Relaxed point defects in Ni5Si3 (P63/mcm)

Each is one defect in a periodic cell, named by the atoms that it adds and removes. Nearby atoms may have rearranged, and its site needn't be the most stable one. Unless it was free, the lattice is the bulk crystal's, which may come from another functional.

One interstitial He atom (HeNi60Si36), relaxed in r2SCAN with the lattice free:
97
Lattice="0 0 -9.3811 0 -11.5101 0 -9.9681 5.7551 0" pbc="T T T"
Si -2.048 -7.963 -8.191
Ni -4.196 -7.268 -8.218
Si -5.872 -5.755 -8.191
Ni -1.576 -5.755 -8.218
Ni -4.196 -4.242 -8.218
Si -8.686 -3.534 -8.192
Si -2.048 -3.548 -8.191
Si -5.357 -2.232 -8.229
Ni -7.521 -1.516 -8.244
Si -9.223 0 -8.229
Ni -4.895 0 -8.244
Si -2.565 0 -8.192
Ni -7.521 1.516 -8.244
Si -5.357 2.232 -8.229
Si -8.686 3.534 -8.192
Ni -0.92 -9.917 -7.99
Ni -8.128 -5.755 -7.99
Ni -0.92 -1.593 -7.99
Ni -0.001 -7.642 -7.033
Ni -0.001 -3.869 -7.033
Ni -6.617 -3.822 -7.033
Ni -3.35 -1.935 -7.033
Ni -3.35 1.935 -7.033
Ni -6.617 3.822 -7.033
Si -4.609 -7.983 -5.859
Si -0.751 -5.755 -5.859
Ni -9.099 -4.251 -5.869
Si -4.609 -3.528 -5.859
Si -7.932 -2.228 -5.887
Ni -5.772 -1.512 -5.895
Ni -8.391 0 -5.895
Si -4.072 0 -5.887
Ni -1.737 0 -5.869
Ni -5.772 1.512 -5.895
Si -7.932 2.228 -5.887
Ni -9.099 4.251 -5.869
Si -1.302 -9.256 -5.796
Ni -2.461 -7.248 -5.826
Si -7.365 -5.755 -5.796
Ni -5.046 -5.755 -5.826
Ni -2.461 -4.262 -5.826
Si -1.302 -2.254 -5.796
Ni 0 -7.664 -4.691
Ni -6.637 -3.832 -4.691
Ni 0 -3.846 -4.691
Ni -3.331 -1.923 -4.691
Ni -3.331 1.923 -4.691
Ni -6.637 3.832 -4.691
Si -8.666 -3.501 -3.585
Ni -7.507 -1.493 -3.555
Ni -4.922 0 -3.555
Si -2.603 0 -3.585
Ni -7.507 1.493 -3.555
Si -8.666 3.501 -3.585
Ni -0.869 -10.006 -3.512
Si -2.036 -7.983 -3.494
Ni -4.196 -7.267 -3.486
Ni -8.231 -5.755 -3.512
Si -5.896 -5.755 -3.494
Ni -1.577 -5.755 -3.486
Ni -4.196 -4.243 -3.486
Si -2.036 -3.527 -3.494
Si -5.359 -2.227 -3.522
Ni -0.869 -1.504 -3.512
Si -9.217 0 -3.522
Si -5.359 2.227 -3.522
Ni 0.001 -7.642 -2.348
Ni 0.001 -3.869 -2.348
Ni -6.618 -3.82 -2.348
Ni -3.351 -1.933 -2.348
Ni -3.351 1.933 -2.348
Ni -6.618 3.82 -2.348
Ni -9.048 -4.162 -1.391
Ni -1.84 0 -1.391
Ni -9.048 4.162 -1.391
Si -1.282 -9.289 -1.189
Si -4.611 -7.987 -1.152
Si -7.403 -5.755 -1.189
Si -0.745 -5.755 -1.152
Si -4.611 -3.523 -1.152
Si -7.92 -2.208 -1.19
Si -1.282 -2.221 -1.189
Ni -5.772 -1.513 -1.163
Ni -8.392 0 -1.163
Si -4.096 0 -1.19
Ni -5.772 1.513 -1.163
Si -7.92 2.208 -1.19
Ni -2.447 -7.271 -1.137
Ni -5.073 -5.755 -1.137
Ni -2.447 -4.239 -1.137
Ni 0 -7.722 0
Ni -6.688 -3.861 0
Ni 0 -3.788 0
Ni -3.28 -1.894 0
He 0 0 0
Ni -3.28 1.894 0
Ni -6.688 3.861 0

One interstitial Cl atom (ClNi60Si36), relaxed in r2SCAN with the lattice free:
97
Lattice="0 0 -9.4347 0 -11.5306 0 -9.9858 5.7653 0" pbc="T T T"
Si -2.051 -7.99 -8.278
Ni -4.213 -7.302 -8.289
Si -5.89 -5.773 -8.278
Ni -1.565 -5.773 -8.289
Ni -4.213 -4.244 -8.289
Si -2.051 -3.556 -8.278
Ni -0.88 -10.017 -8.249
Ni -8.231 -5.773 -8.249
Si -8.681 -3.51 -8.161
Si -5.376 -2.229 -8.243
Ni -7.528 -1.512 -8.232
Ni -0.88 -1.529 -8.249
Si -9.225 -0.008 -8.243
Ni -4.922 -0.008 -8.232
Si -2.615 -0.008 -8.161
Ni -7.528 1.497 -8.232
Si -5.376 2.214 -8.243
Si -8.681 3.495 -8.161
Ni -0.002 -7.684 -7.08
Ni -0.002 -3.862 -7.08
Ni -6.65 -3.846 -7.08
Ni -3.34 -1.935 -7.08
Ni -3.34 1.92 -7.08
Ni -6.65 3.83 -7.08
Si -1.308 -9.275 -6
Si -7.375 -5.773 -6
Si -1.308 -2.27 -6
Si -4.613 -7.995 -5.917
Ni -2.462 -7.277 -5.929
Ni -5.068 -5.773 -5.929
Si -0.765 -5.773 -5.917
Ni -9.109 -4.252 -5.912
Ni -2.462 -4.269 -5.929
Si -4.613 -3.551 -5.917
Si -7.939 -2.225 -5.882
Ni -5.776 -1.536 -5.872
Ni -8.424 -0.008 -5.872
Si -4.099 -0.008 -5.882
Ni -1.759 -0.008 -5.912
Ni -5.776 1.521 -5.872
Si -7.939 2.209 -5.882
Ni -9.109 4.236 -5.912
Ni -3.374 -9.573 -4.723
Ni -6.6 -7.711 -4.723
Ni -0.017 -7.635 -4.723
Ni -0.017 -3.911 -4.723
Ni -6.6 -3.835 -4.723
Ni -3.374 -1.973 -4.723
Ni -0.929 -9.932 -3.875
Ni -8.133 -5.773 -3.875
Ni -0.929 -1.614 -3.875
Si -8.661 -3.476 -3.658
Si -2.655 -0.008 -3.658
Si -8.661 3.46 -3.658
Si -2.053 -7.986 -3.543
Ni -4.207 -7.292 -3.517
Si -5.886 -5.773 -3.543
Ni -1.577 -5.773 -3.517
Ni -4.207 -4.254 -3.517
Si -2.053 -3.56 -3.543
Si -5.363 -2.253 -3.501
Ni -7.509 -1.48 -3.526
Si -9.252 -0.008 -3.501
Ni -4.959 -0.008 -3.526
Ni -7.509 1.465 -3.526
Si -5.363 2.238 -3.501
Ni -0.002 -7.798 -2.363
Ni -6.749 -3.903 -2.363
Ni -0.002 -3.748 -2.363
Ni -3.241 -1.878 -2.363
Cl -0.002 -0.008 -2.363
Ni -3.241 1.862 -2.363
Ni -6.749 3.888 -2.363
Si -4.627 -8.018 -1.225
Ni -2.48 -7.245 -1.2
Ni -5.031 -5.773 -1.2
Si -0.738 -5.773 -1.225
Ni -2.48 -4.3 -1.2
Si -4.627 -3.528 -1.225
Si -7.937 -2.221 -1.183
Ni -5.782 -1.527 -1.209
Ni -8.413 -0.008 -1.209
Si -4.104 -0.008 -1.183
Ni -5.782 1.511 -1.209
Si -7.937 2.205 -1.183
Si -1.328 -9.241 -1.068
Si -7.335 -5.773 -1.068
Si -1.328 -2.305 -1.068
Ni -9.06 -4.167 -0.851
Ni -1.856 -0.008 -0.851
Ni -9.06 4.152 -0.851
Ni -6.615 -3.808 -0.003
Ni -9.972 -1.87 -0.003
Ni -3.39 -1.946 -0.003
Ni -9.972 1.855 -0.003
Ni -3.39 1.93 -0.003
Ni -6.615 3.793 -0.003

One interstitial F atom (FNi60Si36), relaxed in r2SCAN with the lattice free:
97
Lattice="0 0 -9.3681 0 -11.5223 0 -9.9786 5.7611 0" pbc="T T T"
Ni -0.876 -10.006 -8.213
Si -2.04 -7.989 -8.213
Ni -4.199 -7.277 -8.213
Ni -8.223 -5.764 -8.213
Si -5.895 -5.764 -8.213
Ni -1.577 -5.764 -8.213
Ni -4.199 -4.25 -8.213
Si -8.683 -3.522 -8.168
Si -2.04 -3.538 -8.213
Si -5.365 -2.231 -8.191
Ni -7.52 -1.508 -8.168
Ni -0.876 -1.522 -8.213
Si -9.225 -0.002 -8.191
Ni -4.913 -0.002 -8.168
Si -2.587 -0.002 -8.168
Ni -7.52 1.503 -8.168
Si -5.365 2.226 -8.191
Si -8.683 3.517 -8.168
Ni -6.651 -3.839 -7.031
Ni -9.974 -1.921 -7.031
Ni -3.329 -1.921 -7.031
Ni -9.974 1.916 -7.031
Ni -3.329 1.916 -7.031
Ni -6.651 3.834 -7.031
Si -1.299 -9.273 -5.911
Si -4.613 -7.994 -5.864
Ni -2.461 -7.26 -5.885
Si -7.377 -5.764 -5.911
Ni -5.054 -5.764 -5.885
Si -0.749 -5.764 -5.864
Ni -9.105 -4.253 -5.853
Ni -2.461 -4.267 -5.885
Si -4.613 -3.533 -5.864
Si -1.299 -2.254 -5.911
Ni -1.743 -0.002 -5.853
Ni -9.105 4.248 -5.853
Si -7.94 -2.234 -5.843
Ni -5.777 -1.517 -5.839
Ni -8.4 -0.002 -5.839
Si -4.075 -0.002 -5.843
Ni -5.777 1.512 -5.839
Si -7.94 2.229 -5.843
Ni -6.629 -3.83 -4.692
Ni -9.977 -1.897 -4.692
Ni -3.348 -1.935 -4.692
Ni -9.977 1.892 -4.692
Ni -3.348 1.93 -4.692
Ni -6.629 3.825 -4.692
Ni -0.905 -9.956 -3.721
Ni -8.166 -5.764 -3.721
Ni -0.905 -1.571 -3.721
Si -2.044 -7.983 -3.532
Ni -4.199 -7.277 -3.506
Si -5.887 -5.764 -3.532
Ni -1.578 -5.764 -3.506
Ni -4.199 -4.251 -3.506
Si -8.688 -3.531 -3.527
Si -2.044 -3.545 -3.532
Si -5.361 -2.238 -3.501
Ni -7.522 -1.511 -3.509
Si -9.233 -0.002 -3.501
Ni -4.91 -0.002 -3.509
Si -2.577 -0.002 -3.527
Ni -7.522 1.506 -3.509
Si -5.361 2.233 -3.501
Si -8.688 3.526 -3.527
Ni -3.292 -9.614 -2.348
Ni -6.676 -7.66 -2.348
Ni -0.007 -7.717 -2.348
Ni -6.676 -3.867 -2.348
Ni -0.007 -3.81 -2.348
Ni -3.292 -1.914 -2.348
F -9.978 5.759 -1.862
Si -4.616 -7.999 -1.192
Ni -2.469 -7.247 -1.191
Ni -5.038 -5.764 -1.191
Si -0.744 -5.764 -1.192
Ni -2.469 -4.28 -1.191
Si -4.616 -3.528 -1.192
Si -7.917 -2.194 -1.165
Ni -5.774 -1.522 -1.181
Ni -8.406 -0.002 -1.181
Si -4.121 -0.002 -1.165
Ni -5.774 1.517 -1.181
Si -7.917 2.189 -1.165
Si -1.309 -9.255 -1.14
Si -7.357 -5.764 -1.14
Ni -9.024 -4.112 -1.055
Si -1.309 -2.272 -1.14
Ni -1.907 -0.002 -1.055
Ni -9.024 4.107 -1.055
Ni -0.001 -7.649 0
Ni -0.001 -3.878 0
Ni -6.62 -3.827 0
Ni -3.354 -1.942 0
Ni -3.354 1.937 0
Ni -6.62 3.822 0

One interstitial N atom (NNi60Si36), relaxed in r2SCAN with the lattice free:
97
Lattice="-0.0214 0.0372 -9.4052 -0.007 -11.5034 0.0455 -9.9657 5.7456 -0.0455" pbc="T T T"
Ni -6.675 -3.801 -9.396
Ni -0.079 -7.586 -9.343
Ni -0.935 -1.561 -8.338
Ni -4.914 0.023 -8.273
Si -2.592 0.005 -8.286
Si -5.377 2.252 -8.267
Ni -0.902 -9.979 -8.246
Si -2.067 -7.984 -8.204
Ni -4.22 -7.25 -8.199
Ni -8.236 -5.725 -8.243
Si -5.917 -5.729 -8.241
Si -2.076 -3.552 -8.209
Si -8.714 -3.499 -8.237
Si -5.398 -2.189 -8.228
Ni -7.549 -1.488 -8.228
Si -9.243 0.017 -8.155
Ni -7.531 1.53 -8.243
Si -8.694 3.569 -8.241
Ni -4.297 -4.178 -8.065
Ni -1.644 -5.851 -7.744
Ni -3.356 -1.878 -7.104
Ni -9.98 1.941 -7.078
Ni -3.341 1.917 -7.096
Ni -6.658 -7.642 -7.046
Ni -6.706 -3.811 -7.04
Ni -9.958 -1.941 -7.033
Si -1.3 -9.274 -5.866
Si -4.62 -7.962 -5.866
Si -7.397 -5.731 -5.872
Ni -5.073 -5.732 -5.884
Ni -9.107 -4.234 -5.889
Ni -2.479 -4.195 -5.945
Si -4.658 -3.475 -5.866
Si -7.949 -2.216 -5.86
Si -1.287 -2.195 -5.899
Ni -5.807 -1.464 -5.859
Si -4.088 0.022 -5.918
Ni -1.764 0.011 -5.945
Ni -5.779 1.534 -5.918
Si -7.923 2.255 -5.922
Ni -9.091 4.269 -5.927
Ni -2.466 -7.276 -5.767
Ni -8.368 0.017 -5.839
Si -0.736 -5.733 -5.702
Ni -3.342 -1.888 -4.756
Ni -6.641 -7.645 -4.695
Ni -6.657 -3.82 -4.688
Ni -9.971 -1.922 -4.678
Ni -3.329 1.931 -4.747
Ni -9.918 1.962 -4.74
Si -2.032 -3.488 -3.687
Ni -4.233 -4.214 -3.623
Ni -0.861 -1.469 -3.596
Si -2.586 0.011 -3.575
Ni -7.507 1.525 -3.553
Si -5.354 2.245 -3.563
Si -8.667 3.542 -3.558
Ni -0.871 -10.015 -3.53
Si -2.037 -8.014 -3.524
Ni -4.199 -7.244 -3.505
Ni -8.226 -5.743 -3.517
Si -5.905 -5.737 -3.523
Si -8.69 -3.523 -3.517
Si -5.381 -2.206 -3.523
Ni -7.537 -1.504 -3.49
Si -9.21 0.011 -3.535
Ni -4.912 0.017 -3.546
Ni -1.571 -5.766 -3.444
Ni -3.352 -1.867 -2.402
Ni -9.967 1.918 -2.402
Ni -3.346 1.885 -2.395
Ni -6.647 -7.662 -2.343
Ni -6.675 -3.823 -2.339
Ni -9.969 -1.939 -2.331
Ni -2.588 -4.215 -1.645
Ni -2.466 -7.349 -1.325
Si -1.299 -2.227 -1.28
Si -1.294 -9.298 -1.162
Si -7.404 -5.754 -1.168
Ni -5.088 -5.747 -1.19
Si -0.813 -5.739 -1.18
Ni -9.102 -4.239 -1.162
Si -4.647 -3.516 -1.185
Si -4.08 -0.011 -1.198
Ni -1.755 -0.007 -1.206
Ni -5.768 1.516 -1.192
Si -7.914 2.219 -1.24
Ni -9.099 4.245 -1.237
Si -4.619 -7.977 -1.149
Si -7.956 -2.219 -1.149
Ni -5.793 -1.509 -1.143
Ni -8.485 -0.001 -1.097
N -1.684 -4.808 0.008
Ni -3.309 -1.993 -0.046
Ni -3.322 1.906 -0.039
Ni -9.832 1.987 -0.038
Ni -6.65 3.824 -0.038

One interstitial H atom (HNi60Si36), relaxed in r2SCAN with the lattice free:
97
Lattice="0 0 -9.3438 0 -11.4938 0 -9.9539 5.7469 0" pbc="T T T"
Ni -0.865 -9.992 -8.182
Si -2.028 -7.977 -8.189
Ni -4.184 -7.257 -8.189
Ni -8.212 -5.749 -8.182
Si -5.886 -5.749 -8.189
Ni -1.573 -5.749 -8.189
Ni -4.184 -4.242 -8.189
Si -8.667 -3.528 -8.182
Si -2.028 -3.522 -8.189
Si -5.348 -2.226 -8.17
Ni -0.865 -1.507 -8.182
Si -9.199 -0.002 -8.17
Si -2.561 -0.002 -8.182
Si -5.348 2.221 -8.17
Si -8.667 3.523 -8.182
Ni -7.51 -1.523 -8.124
Ni -4.876 -0.002 -8.124
Ni -7.51 1.518 -8.124
Ni -3.308 -9.576 -7.016
Ni -6.631 -7.657 -7.016
Ni -0.003 -7.668 -7.016
Ni -6.631 -3.841 -7.016
Ni -0.003 -3.83 -7.016
Ni -3.308 -1.922 -7.016
Si -1.283 -9.266 -5.847
Si -4.602 -7.98 -5.847
Ni -2.447 -7.252 -5.847
Si -7.375 -5.749 -5.847
Ni -5.049 -5.749 -5.847
Si -0.738 -5.749 -5.847
Ni -9.089 -4.257 -5.847
Ni -2.447 -4.247 -5.847
Si -4.602 -3.519 -5.847
Si -7.927 -2.245 -5.847
Si -1.283 -2.232 -5.847
Ni -5.769 -1.498 -5.847
Ni -8.358 -0.002 -5.847
Si -4.043 -0.002 -5.847
Ni -1.719 -0.002 -5.847
Ni -5.769 1.493 -5.847
Si -7.927 2.24 -5.847
Ni -9.089 4.253 -5.847
Ni -3.308 -9.576 -4.679
Ni -6.631 -7.657 -4.679
Ni -0.003 -7.668 -4.679
Ni -6.631 -3.841 -4.679
Ni -0.003 -3.83 -4.679
Ni -3.308 -1.922 -4.679
Ni -7.51 -1.523 -3.57
Ni -4.876 -0.002 -3.57
Ni -7.51 1.518 -3.57
Ni -0.865 -9.992 -3.513
Si -2.028 -7.977 -3.506
Ni -4.184 -7.257 -3.505
Ni -8.212 -5.749 -3.513
Si -5.886 -5.749 -3.506
Ni -1.573 -5.749 -3.505
Ni -4.184 -4.242 -3.505
Si -8.667 -3.528 -3.512
Si -2.028 -3.522 -3.505
Si -5.348 -2.226 -3.524
Ni -0.865 -1.507 -3.513
Si -9.199 -0.002 -3.524
Si -2.561 -0.002 -3.512
Si -5.348 2.221 -3.524
Si -8.667 3.523 -3.512
Ni -6.628 -3.823 -2.343
Ni -9.943 -1.91 -2.343
Ni -3.325 -1.916 -2.343
Ni -9.943 1.905 -2.343
Ni -3.325 1.911 -2.343
Ni -6.628 3.818 -2.343
Si -1.289 -9.256 -1.175
Si -4.607 -7.989 -1.175
Ni -2.451 -7.244 -1.175
Si -7.364 -5.749 -1.175
Ni -5.04 -5.749 -1.175
Si -0.728 -5.749 -1.175
Ni -9.1 -4.276 -1.175
Ni -2.451 -4.255 -1.175
Si -4.607 -3.51 -1.175
Si -7.944 -2.275 -1.175
Si -1.289 -2.242 -1.175
Ni -5.8 -1.443 -1.175
Ni -8.296 -0.002 -1.175
H -6.632 -0.002 -1.175
Si -4.008 -0.002 -1.175
Ni -1.697 -0.002 -1.175
Ni -5.8 1.438 -1.175
Si -7.944 2.27 -1.175
Ni -9.1 4.271 -1.175
Ni -6.628 -3.823 -0.008
Ni -9.943 -1.91 -0.008
Ni -3.325 -1.916 -0.008
Ni -9.943 1.905 -0.008
Ni -3.325 1.911 -0.008
Ni -6.628 3.818 -0.008
